Relaxed crystal structures

Sc5Zr5Ga6 (Cm), relaxed in r2SCAN:
{"group": "Cm", "cell": {"a": 8.002, "b": 13.88, "c": 5.969, "beta": 90.18}, "sites": [["Sc", "2a", 0, 0, 0], ["Sc", "4b", 0.1069, 0.1187, 0.4942], ["Sc", "4b", 0.3578, 0.119, 0.9773], ["Zr", "2a", 0.4618, 0, 0.4723], ["Zr", "4b", 0.2314, 0.3156, 0.2357], ["Zr", "4b", 0.2319, 0.3558, 0.7352], ["Ga", "2a", 0.6353, 0, 0.0425], ["Ga", "2a", 0.8259, 0, 0.4324], ["Ga", "4b", 0.0329, 0.2004, 0.9546], ["Ga", "4b", 0.4304, 0.1998, 0.5159]]}
